Relaxed structures from a DFT study of an adlayer of Cp on Si-terminated TaSi2(10-12)

They can include metastable forms and reference structures, such as a clean host or a free molecule. Learned potentials proposed many of the starting structures, and made any amorphous part.

A slab (C45H45Si60Ta27), relaxed in rev-vdW-DF2 with the first 45 atoms held:
177
Lattice="14.3049 0 0 -4.6427 10.6756 0 0 0 25" pbc="T T F"
Si 10.787 1.638 6
Si 6.519 2.264 6.038
Si -0.298 5.197 6
Si 9.74 5.822 6.038
Si 2.923 8.755 6
Si -1.344 9.381 6.038
Si 13.721 0.529 6.488
Si 2.636 4.087 6.488
Si 5.857 7.646 6.488
Ta 8.317 0.564 6.88
Si 4.068 1.101 6.86
Ta 11.538 4.123 6.88
Si 7.289 4.66 6.86
Ta 0.454 7.681 6.88
Si 10.509 8.218 6.86
Ta 0.257 3.004 7.31
Ta 3.478 6.563 7.31
Ta 6.698 10.121 7.31
Ta 1.67 0.107 7.74
Ta 4.891 3.665 7.74
Ta 8.112 7.224 7.74
Si 9.069 3.049 7.759
Si -2.015 6.607 7.759
Si 1.205 10.166 7.759
Si 12.182 1.921 8.132
Si 1.098 5.48 8.132
Si 4.319 9.038 8.132
Si 6.761 2.045 8.581
Si 2.493 2.671 8.62
Si 9.981 5.604 8.581
Si 5.714 6.229 8.62
Si -1.103 9.162 8.581
Si 8.935 9.788 8.62
Si 9.695 0.936 9.069
Si -1.389 4.494 9.069
Si 1.831 8.053 9.069
Si 0.042 1.508 9.442
Si 3.263 5.067 9.442
Si 6.483 8.625 9.442
Ta 4.291 0.971 9.461
Ta 7.512 4.53 9.461
Ta 10.733 8.088 9.461
Ta 10.536 3.411 9.891
Ta -0.548 6.97 9.891
Ta 2.672 10.528 9.891
Ta 11.961 0.521 10.285
Si 5.052 3.463 10.332
Ta 0.854 4.088 10.286
Si 8.269 7.008 10.284
Si -2.807 10.565 10.323
Ta 4.095 7.617 10.374
Si 8.198 2.298 10.667
Si 11.402 5.893 10.663
Si 0.327 9.423 10.71
Si 12.778 3.097 11.133
Si 2.633 2.424 11.226
Si 5.96 6.039 11.226
Si 1.698 6.658 11.202
Si 4.922 10.204 11.152
Si 9.187 9.604 11.252
Si 5.741 1.365 11.704
Si 8.776 4.908 11.738
Si -2.205 8.477 11.855
Ta 6.806 8.614 11.911
Ta 0.237 1.43 11.993
Ta 3.456 4.893 12.045
Si 10.369 1.901 12.171
Si -0.756 5.472 12.162
Si 2.553 8.938 12.223
Ta 9.765 7.337 12.305
Ta 3.34 0.199 12.377
Ta 6.293 3.859 12.625
Ta 11.064 4.409 12.711
Ta 8.01 0.833 12.793
Si 12.171 0.331 12.892
Si 1.013 3.867 12.876
Ta 0.093 7.99 12.871
Si 4.618 7.684 13.044
Si 4.089 2.503 13.152
Si 7.446 6.476 13.156
Si -3.692 9.945 13.299
Si 8.734 3.247 13.532
Si 1.121 10.347 13.546
Si -2.253 6.636 13.63
Si 12.71 2.618 13.656
Si 1.648 6.073 13.845
Si 5.339 9.929 13.812
C 4.663 4.985 14.012
H 3.558 4.77 14.119
H 2.654 0.67 14.375
C 5.053 6.381 14.432
H 8.191 0.397 14.688
H 10.914 4.05 14.728
C 3.312 1.534 14.763
C 5.436 4.044 14.831
C 6.542 6.165 14.804
H 8.608 8.105 14.946
C 7.031 0.298 15.001
H 1.642 3.059 14.979
C 9.779 4.092 15
H 0.523 7.845 14.982
H -3.007 8.473 15.006
C 6.63 4.694 15.116
C -3.76 9.283 15.147
H -0.394 3.587 15.165
H 9.671 6.346 15.199
H 4.481 6.638 15.334
H 2.55 8.739 15.343
H 7.039 9.237 15.276
H 5.076 3.182 15.391
H -0.943 5.765 15.377
C -1.464 6.742 15.443
C 2.454 2.529 15.46
C -1.14 2.846 15.532
C -0.464 7.849 15.503
H 6.919 6.797 15.621
C 9.271 8.661 15.607
H 2.798 4.952 15.728
C 9.491 5.382 15.657
C 6.081 9.633 15.658
H 4.812 0.16 15.757
C 4.178 1.03 15.849
H 0.222 1.062 15.788
H 6.927 2.406 15.794
H 7.368 4.293 15.8
C 2.438 9.717 15.798
H 11.429 1.097 15.899
C 2.028 5.738 15.858
C 6.922 1.354 16.024
H 9.632 2.02 15.956
C 9.526 3.092 16.075
C -0.436 1.777 16.265
C 10.95 0.239 16.359
H 11.764 4.419 16.431
C -3.272 9.992 16.368
H -2.326 10.517 16.437
H 0.381 4.266 16.458
H 3.417 7.448 16.54
C 12.352 3.525 16.578
H 5.33 7.695 16.618
C 0.953 5.147 16.702
C -2.189 6.857 16.725
C -0.585 8.486 16.71
C 5.533 8.753 16.719
C 2.845 2.638 16.764
C 2.6 6.778 16.768
C 9.103 5.161 16.949
C 9.084 8.924 16.929
C 3.9 1.699 17.007
H 11.284 6.237 17.03
H 0.063 9.271 17.085
C 2.387 10.034 17.125
C 9.086 3.743 17.196
C 6.976 0.789 17.263
C -4.109 9.716 17.401
H 2.41 3.312 17.499
C -1.64 7.863 17.459
H 8.227 8.615 17.529
C -0.764 1.849 17.582
C 10.528 0.138 17.65
H 8.836 5.938 17.667
C 12.613 2.942 17.777
C 0.926 5.739 17.925
H 2.406 9.325 17.946
C 5.425 9.46 17.878
H 4.39 1.533 17.965
C 1.96 6.743 17.97
H 8.776 3.26 18.122
H 6.969 1.328 18.211
H 10.567 0.93 18.397
H -0.412 1.189 18.37
H -3.955 10.018 18.436
H -1.94 8.156 18.464
H 12.193 3.252 18.735
H 0.257 5.469 18.742
H 2.199 7.359 18.837
H 5.066 9.069 18.831

A slab (C45H45Si60Ta27), relaxed in rev-vdW-DF2 with the first 45 atoms held:
177
Lattice="14.3049 0 0 -4.6427 10.6756 0 0 0 25" pbc="T T F"
Si 10.787 1.638 6
Si 6.519 2.264 6.038
Si -0.298 5.197 6
Si 9.74 5.822 6.038
Si 2.923 8.755 6
Si -1.344 9.381 6.038
Si 13.721 0.529 6.488
Si 2.636 4.087 6.488
Si 5.857 7.646 6.488
Ta 8.317 0.564 6.88
Si 4.068 1.101 6.86
Ta 11.538 4.123 6.88
Si 7.289 4.66 6.86
Ta 0.454 7.681 6.88
Si 10.509 8.218 6.86
Ta 0.257 3.004 7.31
Ta 3.478 6.563 7.31
Ta 6.698 10.121 7.31
Ta 1.67 0.107 7.74
Ta 4.891 3.665 7.74
Ta 8.112 7.224 7.74
Si 9.069 3.049 7.759
Si -2.015 6.607 7.759
Si 1.205 10.166 7.759
Si 12.182 1.921 8.132
Si 1.098 5.48 8.132
Si 4.319 9.038 8.132
Si 6.761 2.045 8.581
Si 2.493 2.671 8.62
Si 9.981 5.604 8.581
Si 5.714 6.229 8.62
Si -1.103 9.162 8.581
Si 8.935 9.788 8.62
Si 9.695 0.936 9.069
Si -1.389 4.494 9.069
Si 1.831 8.053 9.069
Si 0.042 1.508 9.442
Si 3.263 5.067 9.442
Si 6.483 8.625 9.442
Ta 4.291 0.971 9.461
Ta 7.512 4.53 9.461
Ta 10.733 8.088 9.461
Ta 10.536 3.411 9.891
Ta -0.548 6.97 9.891
Ta 2.672 10.528 9.891
Ta 11.957 0.516 10.287
Si 5.063 3.451 10.311
Ta 0.867 4.079 10.28
Si 8.276 7.007 10.291
Ta 4.083 7.637 10.283
Si -2.798 10.581 10.325
Si 8.186 2.324 10.682
Si 11.41 5.888 10.684
Si 0.311 9.442 10.682
Si 12.793 3.079 11.145
Si 4.934 10.182 11.139
Si 2.691 2.481 11.247
Si 5.889 6.017 11.229
Si 1.693 6.643 11.152
Si 9.149 9.617 11.323
Si 5.687 1.395 11.782
Si 8.894 4.936 11.768
Si -2.226 8.535 11.816
Ta 0.302 1.45 11.985
Ta 3.493 5.006 11.985
Ta 6.743 8.537 11.98
Si 10.399 1.844 12.145
Si -0.712 5.434 12.203
Si 2.51 8.961 12.153
Ta 9.764 7.344 12.318
Ta 3.376 0.262 12.376
Ta 6.599 3.803 12.366
Ta 7.982 0.832 12.743
Ta 11.182 4.405 12.742
Ta 0.069 7.979 12.754
Si 12.208 0.292 12.912
Si 1.117 3.872 12.897
Si 4.339 7.425 12.911
Si 7.357 6.345 13.144
Si 4.189 2.85 13.162
Si -3.617 9.997 13.32
Si 8.958 3.098 13.584
Si -2.239 6.717 13.603
Si 1.09 10.229 13.601
Si 12.82 2.562 13.743
Si 1.725 6.168 13.759
Si 5.048 9.713 13.76
H 6.917 4.025 14.473
H 3.509 0.742 14.586
C 6.88 5.158 14.648
C 3.743 1.845 14.761
H 6.011 1.769 15.014
H 9.104 5.583 14.999
H 8.713 8.2 15.075
H -2.942 8.621 15.107
H 0.147 1.781 15.245
H 6.835 9.059 15.209
C -3.687 9.443 15.186
H 0.002 4.512 15.343
H 3.206 5.287 15.307
H 9.588 1.869 15.398
C 5.058 2.088 15.422
H 4.783 5.052 15.39
C 8.085 5.682 15.365
H 3.474 7.983 15.431
H 1.689 8.919 15.396
H 11.23 1.009 15.453
H 1.699 2.447 15.541
C 9.289 2.939 15.5
H -1.7 5.482 15.456
C -1.922 6.571 15.528
C 1.434 10.002 15.505
C -0.715 2.377 15.588
C 5.784 5.402 15.581
C 2.423 5.985 15.635
C 5.907 9.539 15.566
C 2.767 2.433 15.701
C 9.325 8.883 15.66
H 11.388 3.793 15.768
H 0.237 7.259 15.823
H 8.221 0.028 15.871
C -0.449 3.772 15.997
C 10.761 0.239 16.053
C 2.926 7.304 16.076
C 10.394 3.653 16.187
C -0.774 7.215 16.219
H -0.69 9.709 16.224
C 2.562 10.62 16.248
H 7.245 2.465 16.328
H 10.265 6.349 16.314
C -3.234 10.285 16.33
H 2.337 0.167 16.369
C 0.303 10.074 16.45
C 8.195 2.946 16.487
C 11.263 6.719 16.486
C 4.844 2.734 16.603
C 7.681 6.176 16.578
C 6.278 5.941 16.735
C 5.368 8.843 16.748
C 13.039 1.769 16.812
C 3.435 2.906 16.794
H 5.12 7.799 16.76
H 12.817 0.722 16.901
H 1.398 4.449 16.943
C 1.808 5.438 16.864
C 9.085 9.309 16.928
H 5.606 3.066 17.304
C -0.859 3.955 17.289
H 8.33 6.639 17.319
C -4.121 10.158 17.349
C 10.366 0.335 17.357
C 2.612 7.5 17.391
C 6.786 0.238 17.511
C 9.997 3.969 17.451
C -1.177 7.61 17.459
H 8.212 9.059 17.534
C 8.636 3.52 17.64
H 5.706 6.134 17.642
C -2.579 7.309 17.622
C 0.744 10.57 17.638
H 2.99 3.369 17.67
C 12.971 2.697 17.804
H -0.822 4.899 17.833
C 5.277 9.712 17.794
C 1.938 6.327 17.885
H 10.405 1.239 17.963
H 2.841 8.394 17.965
H 10.605 4.473 18.201
H -0.544 8.081 18.209
H 7.405 0.666 18.299
H -4.033 10.628 18.328
H 4.783 0.033 18.536
H -3.165 7.518 18.517
H 8.063 3.624 18.563
H 12.618 2.522 18.82
H 4.919 9.472 18.795
H 1.596 6.177 18.909

A slab (C45H45Si60Ta27), relaxed in rev-vdW-DF2 with the first 45 atoms held:
177
Lattice="14.3049 0 0 -4.6427 10.6756 0 0 0 25" pbc="T T F"
Si 10.787 1.638 6
Si 6.519 2.264 6.038
Si -0.298 5.197 6
Si 9.74 5.822 6.038
Si 2.923 8.755 6
Si -1.344 9.381 6.038
Si 13.721 0.529 6.488
Si 2.636 4.087 6.488
Si 5.857 7.646 6.488
Ta 8.317 0.564 6.88
Si 4.068 1.101 6.86
Ta 11.538 4.123 6.88
Si 7.289 4.66 6.86
Ta 0.454 7.681 6.88
Si 10.509 8.218 6.86
Ta 0.257 3.004 7.31
Ta 3.478 6.563 7.31
Ta 6.698 10.121 7.31
Ta 1.67 0.107 7.74
Ta 4.891 3.665 7.74
Ta 8.112 7.224 7.74
Si 9.069 3.049 7.759
Si -2.015 6.607 7.759
Si 1.205 10.166 7.759
Si 12.182 1.921 8.132
Si 1.098 5.48 8.132
Si 4.319 9.038 8.132
Si 6.761 2.045 8.581
Si 2.493 2.671 8.62
Si 9.981 5.604 8.581
Si 5.714 6.229 8.62
Si -1.103 9.162 8.581
Si 8.935 9.788 8.62
Si 9.695 0.936 9.069
Si -1.389 4.494 9.069
Si 1.831 8.053 9.069
Si 0.042 1.508 9.442
Si 3.263 5.067 9.442
Si 6.483 8.625 9.442
Ta 4.291 0.971 9.461
Ta 7.512 4.53 9.461
Ta 10.733 8.088 9.461
Ta 10.536 3.411 9.891
Ta -0.548 6.97 9.891
Ta 2.672 10.528 9.891
Ta 11.961 0.521 10.284
Si 5.052 3.463 10.331
Ta 0.854 4.087 10.285
Si 8.27 7.007 10.285
Si -2.807 10.565 10.323
Ta 4.096 7.616 10.374
Si 8.198 2.298 10.667
Si 11.402 5.893 10.664
Si 0.327 9.423 10.71
Si 12.779 3.097 11.133
Si 2.634 2.424 11.226
Si 5.96 6.038 11.225
Si 1.698 6.657 11.202
Si 4.922 10.203 11.152
Si 9.187 9.603 11.252
Si 5.743 1.364 11.704
Si 8.777 4.907 11.737
Si -2.204 8.476 11.856
Ta 6.806 8.612 11.91
Ta 0.238 1.43 11.993
Ta 3.458 4.893 12.046
Si 10.37 1.899 12.169
Si -0.755 5.472 12.164
Si 2.553 8.937 12.222
Ta 9.765 7.336 12.308
Ta 3.342 0.199 12.375
Ta 6.295 3.857 12.624
Ta 11.064 4.407 12.712
Ta 8.011 0.831 12.792
Si 12.171 0.329 12.891
Si 1.014 3.867 12.876
Ta 0.093 7.989 12.871
Si 4.619 7.681 13.046
Si 4.092 2.502 13.151
Si 7.447 6.473 13.155
Si -3.689 9.947 13.298
Si 8.737 3.243 13.53
Si 1.122 10.345 13.546
Si -2.254 6.634 13.633
Si 12.712 2.616 13.654
Si 1.652 6.074 13.844
Si 5.342 9.925 13.813
C 4.668 4.982 14.013
H 3.563 4.766 14.12
H 2.65 0.675 14.374
C 5.059 6.377 14.435
H 8.191 0.398 14.687
H 10.927 4.044 14.722
C 3.315 1.532 14.763
C 5.441 4.038 14.83
C 6.548 6.16 14.805
H 8.64 8.074 14.914
C 7.032 0.293 15
H 1.661 3.075 14.98
C 9.792 4.074 14.997
H 0.525 7.84 14.984
H -2.977 8.492 15.002
C 6.636 4.687 15.114
C -3.749 9.281 15.145
H -0.398 3.599 15.156
H 9.673 6.323 15.239
H 4.486 6.633 15.337
H 2.559 8.732 15.331
H 7.04 9.204 15.264
H 5.081 3.176 15.39
H -0.944 5.763 15.38
C -1.463 6.74 15.445
C 2.468 2.537 15.46
C -1.133 2.85 15.528
C -0.463 7.846 15.504
H 6.924 6.791 15.623
C 9.29 8.632 15.587
H 2.805 4.955 15.727
C 9.501 5.349 15.679
C 6.094 9.618 15.655
H 4.805 0.146 15.754
C 4.178 1.022 15.848
H 0.248 1.08 15.775
H 6.925 2.397 15.804
H 7.376 4.286 15.797
C 2.445 9.708 15.791
H 11.482 1.07 15.893
H 9.661 1.982 15.911
C 2.032 5.737 15.858
C 6.923 1.344 16.028
C 9.545 3.051 16.051
C -0.412 1.789 16.256
C 10.991 0.22 16.355
H 11.76 4.409 16.437
C -3.287 9.991 16.376
H 0.392 4.257 16.453
H 3.415 7.449 16.543
H -2.351 10.531 16.459
C 12.36 3.522 16.58
H 5.315 7.694 16.62
C 0.958 5.141 16.699
C -2.19 6.857 16.726
C -0.585 8.486 16.709
C 5.536 8.748 16.72
C 2.864 2.644 16.763
C 2.6 6.777 16.77
C 9.082 8.885 16.909
C 3.91 1.695 17.006
C 9.116 5.099 16.968
H 11.284 6.237 17.032
H 0.065 9.27 17.084
C 2.396 10.019 17.119
C 9.104 3.677 17.186
C 6.981 0.772 17.265
C -4.132 9.694 17.397
H 2.437 3.324 17.498
C -1.64 7.865 17.459
H 8.224 8.557 17.497
C 10.574 0.126 17.648
C -0.727 1.861 17.576
H 8.845 5.859 17.703
C 12.639 2.944 17.777
C 0.928 5.73 17.924
H 2.419 9.306 17.937
C 5.447 9.458 17.879
H 4.4 1.526 17.963
C 1.959 6.738 17.971
H 8.8 3.173 18.103
H 6.974 1.307 18.215
H 10.63 0.919 18.394
H -0.359 1.208 18.363
H -3.996 9.991 18.437
H -1.94 8.16 18.462
H 12.225 3.252 18.739
H 0.259 5.457 18.739
H 2.194 7.353 18.84
H 5.086 9.073 18.834
